Relaxed structures from a DFT study of F on C's site next to Si on C's site in SiC (P63mc); 4H polytype

They can include metastable forms, forms that only their symmetry keeps from distorting, and reference structures, such as a clean host or a free molecule. Many lattices were held, and may come from another functional. Learned potentials proposed many of the starting structures, and made any amorphous part.

A supercell with the defect (46 C, 1 F and 49 Si atoms, charge +3), relaxed in r2SCAN:
96
Lattice="9.2337 5.3311 0 -9.2337 5.3311 0 0 5.3311 10.0772" pbc="T T T"
Si 0.012 0.014 0.007
Si -1.521 2.661 0.017
Si 1.542 2.666 0.002
Si -6.18 5.329 0.034
Si 0.05 5.324 0.045
Si 3.079 5.337 0.006
Si 6.159 5.353 0.009
Si -4.652 7.992 0.041
Si -1.522 8.007 0.012
Si 1.561 7.992 0.023
Si 4.602 7.995 0.007
C -1.522 2.666 1.922
C 1.553 2.667 1.889
C -6.165 5.328 1.908
C -3.084 5.339 1.877
C 0.021 5.332 1.908
C 3.069 5.336 1.88
C 6.154 5.321 1.885
C -4.618 7.993 1.896
C -1.537 7.993 1.875
C 1.539 7.996 1.9
C 4.59 8.004 1.877
C 0.017 10.655 1.876
Si 6.118 7.119 2.429
Si 0.047 1.752 2.48
Si -4.624 4.447 2.512
Si 1.551 4.438 2.528
Si 4.585 4.429 2.484
Si -1.536 4.486 2.473
Si -6.152 7.102 2.529
Si -3.078 7.114 2.516
Si 0.007 7.111 2.525
Si 3.071 7.104 2.524
Si -1.508 9.758 2.478
Si 1.547 9.764 2.531
C 6.123 7.138 4.32
C -1.494 9.745 4.348
C 1.544 4.44 4.417
C -1.54 4.465 4.401
C -6.157 7.108 4.418
C -3.074 7.103 4.413
C 0.002 7.097 4.416
C 3.077 7.109 4.418
C -4.654 9.753 4.35
C 1.539 9.771 4.421
C 4.612 9.78 4.407
C 0.023 12.425 4.407
Si 7.695 7.996 4.502
Si -3.071 10.641 4.723
Si -3.098 5.332 5.018
Si 0.017 5.328 5.026
Si 3.079 5.338 5.033
Si -7.676 8.011 5.034
Si -4.613 7.996 5.024
Si -1.534 7.982 5.033
Si 1.534 7.995 5.033
Si 4.595 8.019 5.011
Si 0.003 10.646 5.026
Si 3.072 10.669 5.031
C -0.023 5.3 6.918
C -1.501 7.935 6.929
C -4.622 7.971 6.921
C 1.526 7.989 6.924
C 4.554 8.056 6.916
C -6.229 10.665 6.926
Si -3.106 10.749 6.858
C 0.093 10.656 6.926
C 3.079 10.675 6.919
C 6.164 10.657 6.917
C 1.563 13.327 6.926
F -1.225 13.343 7.097
Si -1.524 6.191 7.576
Si 1.503 6.226 7.561
Si -3.047 8.698 7.643
Si -6.129 8.902 7.571
Si 0.006 8.86 7.577
Si 3.007 8.935 7.566
Si 1.593 11.561 7.574
Si 4.582 11.562 7.563
Si 0.204 14.308 7.638
Si 5.827 9.064 7.688
Si -1.306 11.462 7.728
Si -4.857 11.676 7.671
C 1.533 6.226 9.45
C -1.533 6.215 9.464
C -6.154 8.895 9.456
C -3.071 8.852 9.511
C 0.002 8.892 9.467
C 3.07 8.896 9.454
C 6.145 8.88 9.461
C -4.659 11.57 9.517
C -1.485 11.563 9.524
C 1.552 11.56 9.458
C 4.617 11.55 9.451
C 0.016 14.223 9.461
Si -3.093 10.659 10.068

A supercell with the defect (46 C, 1 F and 49 Si atoms, charge +3), relaxed in HSE06:
96
Lattice="9.2337 5.3311 0 -9.2337 5.3311 0 0 5.3311 10.0772" pbc="T T T"
Si 0.012 0.014 0.006
Si -1.521 2.661 0.019
Si 1.542 2.667 0.001
Si -6.18 5.329 0.034
Si 0.05 5.324 0.045
Si 3.079 5.337 0.005
Si 6.158 5.353 0.01
Si -4.652 7.992 0.042
Si -1.522 8.007 0.014
Si 1.561 7.992 0.023
Si 4.602 7.995 0.006
C -1.521 2.666 1.923
C 1.554 2.667 1.888
C -6.165 5.328 1.908
C -3.084 5.34 1.877
C 0.022 5.332 1.909
C 3.069 5.336 1.879
C 6.155 5.321 1.887
C -4.618 7.993 1.897
C -1.537 7.992 1.876
C 1.539 7.996 1.9
C 4.59 8.004 1.876
C 0.018 10.655 1.875
Si 6.118 7.119 2.428
Si 0.048 1.752 2.479
Si -4.624 4.447 2.512
Si 1.551 4.438 2.528
Si 4.584 4.429 2.484
Si -1.536 4.486 2.472
Si -6.152 7.102 2.528
Si -3.078 7.114 2.516
Si 0.008 7.111 2.525
Si 3.071 7.104 2.524
Si -1.507 9.758 2.478
Si 1.547 9.764 2.531
C 6.124 7.139 4.319
C -1.494 9.744 4.348
C -4.654 9.753 4.35
C 1.544 4.44 4.417
C -1.54 4.465 4.4
C -6.156 7.108 4.418
C -3.074 7.103 4.413
C 0.001 7.097 4.416
C 3.077 7.108 4.418
C 1.539 9.771 4.421
C 4.612 9.78 4.406
C 0.024 12.425 4.406
Si 7.696 7.996 4.501
Si -3.072 10.641 4.718
Si -3.098 5.332 5.018
Si 0.017 5.328 5.025
Si 3.079 5.337 5.033
Si -7.675 8.011 5.033
Si -4.613 7.996 5.024
Si -1.534 7.983 5.033
Si 1.534 7.995 5.033
Si 4.594 8.018 5.01
Si 0.003 10.646 5.026
Si 3.072 10.668 5.03
C -0.024 5.3 6.918
C -1.501 7.935 6.93
C -4.622 7.971 6.922
C 1.525 7.989 6.923
C 4.554 8.056 6.916
C -6.231 10.666 6.926
Si -3.109 10.748 6.856
C 0.094 10.657 6.925
C 3.08 10.675 6.919
C 6.164 10.658 6.917
C 1.563 13.326 6.926
F -1.227 13.343 7.103
Si -1.524 6.191 7.576
Si 1.501 6.226 7.561
Si -3.047 8.695 7.644
Si -6.128 8.902 7.571
Si 0.005 8.86 7.577
Si 3.006 8.935 7.566
Si 1.594 11.561 7.574
Si 4.582 11.562 7.562
Si 0.204 14.308 7.638
Si 5.822 9.066 7.691
Si -1.306 11.462 7.729
Si -4.861 11.678 7.673
C 1.534 6.226 9.449
C -1.533 6.215 9.465
C -6.154 8.895 9.456
C -3.071 8.852 9.512
C 0.002 8.892 9.467
C 3.071 8.896 9.453
C 6.144 8.881 9.463
C -4.659 11.57 9.518
C -1.485 11.563 9.525
C 1.552 11.56 9.457
C 4.618 11.55 9.45
C 0.016 14.223 9.462
Si -3.092 10.659 10.066

A supercell with the defect (46 C, 1 F and 49 Si atoms, charge +3), relaxed in PBEsol:
96
Lattice="9.2337 5.3311 0 -9.2337 5.3311 0 0 5.3311 10.0772" pbc="T T T"
Si 0.011 0.014 0.004
Si -1.519 2.66 0.019
Si 1.544 2.665 0.003
Si -6.181 5.327 0.036
Si 0.053 5.32 0.049
Si 3.081 5.336 0.004
Si 6.16 5.351 0.009
Si -4.648 7.993 0.041
Si -1.523 8.005 0.014
Si 1.559 7.991 0.021
Si 4.601 7.993 0.007
C -1.519 2.666 1.919
C 1.555 2.666 1.89
C -6.164 5.327 1.91
C -3.084 5.338 1.88
C 0.023 5.33 1.914
C 3.069 5.337 1.878
C 6.156 5.32 1.891
C -4.616 7.992 1.897
C -1.536 7.989 1.877
C 1.539 7.995 1.899
C 4.59 8.004 1.878
C 0.02 10.655 1.875
Si 6.123 7.123 2.429
Si 0.045 1.753 2.483
Si -4.622 4.446 2.514
Si 1.553 4.436 2.53
Si 4.584 4.428 2.481
Si -1.535 4.481 2.478
Si -6.151 7.101 2.529
Si -3.077 7.112 2.518
Si 0.008 7.11 2.526
Si 3.071 7.103 2.524
Si -1.505 9.756 2.475
Si 1.547 9.763 2.532
C 6.123 7.14 4.323
C -1.49 9.742 4.347
C -4.657 9.751 4.348
C 1.545 4.44 4.417
C -1.539 4.467 4.405
C -6.155 7.108 4.418
C -3.073 7.105 4.414
C 0.003 7.099 4.416
C 3.077 7.108 4.417
C 1.541 9.77 4.42
C 4.613 9.78 4.408
C 0.027 12.423 4.409
Si 7.697 7.996 4.544
Si -3.07 10.638 4.702
Si -3.097 5.334 5.02
Si 0.019 5.331 5.025
Si 3.08 5.337 5.033
Si -7.674 8.01 5.033
Si -4.612 7.997 5.025
Si -1.533 7.984 5.034
Si 1.535 7.996 5.033
Si 4.595 8.017 5.012
Si 0.005 10.644 5.026
Si 3.073 10.668 5.031
Si -3.123 10.754 6.844
C -0.022 5.31 6.915
C -1.5 7.94 6.928
C -4.624 7.973 6.921
C 1.531 7.991 6.923
C 4.559 8.054 6.914
C -6.234 10.662 6.924
C 0.096 10.652 6.922
C 3.081 10.677 6.918
C 6.165 10.662 6.917
C 1.555 13.324 6.923
F -1.281 13.409 7.055
Si -1.525 6.195 7.575
Si 1.5 6.228 7.561
Si -3.045 8.698 7.648
Si -6.134 8.901 7.571
Si 0.008 8.859 7.578
Si 3.013 8.938 7.567
Si 1.592 11.561 7.575
Si 4.587 11.559 7.562
Si 0.194 14.314 7.632
Si 5.854 9.051 7.681
Si -1.315 11.434 7.736
Si -4.873 11.681 7.679
C 1.536 6.225 9.449
C -1.533 6.216 9.463
C -6.155 8.894 9.456
C -3.071 8.853 9.514
C 0.003 8.891 9.467
C 3.073 8.894 9.453
C 6.148 8.878 9.465
C 4.619 11.549 9.45
C -4.658 11.567 9.522
C -1.486 11.557 9.532
C 1.551 11.559 9.457
C 0.012 14.221 9.459
Si -3.093 10.657 10.068

A supercell with the defect (46 C, 1 F and 49 Si atoms, charge +3), relaxed in RPBE:
96
Lattice="9.2337 5.3311 0 -9.2337 5.3311 0 0 5.3311 10.0772" pbc="T T T"
Si 0.011 0.014 0.004
Si -1.52 2.66 0.02
Si 1.544 2.665 0.003
Si -6.181 5.327 0.035
Si 0.054 5.32 0.049
Si 3.081 5.336 0.004
Si 6.159 5.35 0.009
Si -4.648 7.994 0.041
Si -1.523 8.005 0.014
Si 1.559 7.992 0.02
Si 4.601 7.992 0.007
C -1.519 2.666 1.921
C 1.555 2.666 1.89
C -6.164 5.327 1.91
C -3.084 5.338 1.88
C 0.023 5.331 1.914
C 3.069 5.337 1.879
C 6.156 5.32 1.89
C -4.616 7.992 1.898
C -1.536 7.989 1.877
C 1.539 7.996 1.899
C 4.59 8.004 1.878
C 0.019 10.655 1.875
Si 6.122 7.122 2.431
Si 0.045 1.753 2.483
Si -4.622 4.446 2.514
Si 1.553 4.437 2.53
Si 4.585 4.429 2.482
Si -1.536 4.482 2.478
Si -6.151 7.101 2.529
Si -3.077 7.112 2.519
Si 0.008 7.11 2.526
Si 3.071 7.103 2.524
Si -1.505 9.756 2.476
Si 1.547 9.764 2.532
C 6.124 7.14 4.325
C -1.489 9.742 4.347
C -4.657 9.751 4.349
C 1.545 4.44 4.417
C -1.539 4.468 4.405
C -6.155 7.108 4.418
C -3.073 7.105 4.414
C 0.003 7.1 4.416
C 3.078 7.108 4.417
C 1.541 9.77 4.42
C 4.614 9.78 4.408
C 0.027 12.423 4.41
Si 7.698 7.996 4.536
Si -3.07 10.639 4.705
Si -3.097 5.334 5.02
Si 0.019 5.332 5.025
Si 3.08 5.338 5.033
Si -7.674 8.01 5.032
Si -4.612 7.997 5.025
Si -1.533 7.984 5.034
Si 1.536 7.996 5.033
Si 4.595 8.017 5.012
Si 0.005 10.644 5.025
Si 3.074 10.668 5.03
Si -3.123 10.751 6.845
C -0.021 5.312 6.915
C -1.5 7.94 6.928
C -4.625 7.973 6.921
C 1.532 7.991 6.923
C 4.562 8.053 6.913
C -6.232 10.662 6.924
C 0.096 10.651 6.921
C 3.081 10.677 6.918
C 6.166 10.662 6.917
C 1.553 13.324 6.923
F -1.301 13.421 7.045
Si -1.525 6.196 7.576
Si 1.502 6.229 7.561
Si -3.046 8.698 7.647
Si -6.135 8.901 7.571
Si 0.009 8.857 7.578
Si 3.016 8.937 7.567
Si 1.592 11.561 7.576
Si 4.588 11.559 7.562
Si 0.194 14.316 7.631
Si 5.856 9.051 7.681
Si -1.318 11.418 7.74
Si -4.869 11.68 7.679
C 1.535 6.225 9.449
C -1.534 6.216 9.464
C -6.155 8.894 9.456
C -3.072 8.853 9.514
C 0.003 8.891 9.467
C 3.074 8.894 9.454
C 6.149 8.877 9.465
C 4.619 11.549 9.45
C -4.657 11.568 9.522
C -1.487 11.557 9.534
C 1.551 11.559 9.458
C 0.011 14.22 9.458
Si -3.094 10.656 10.069
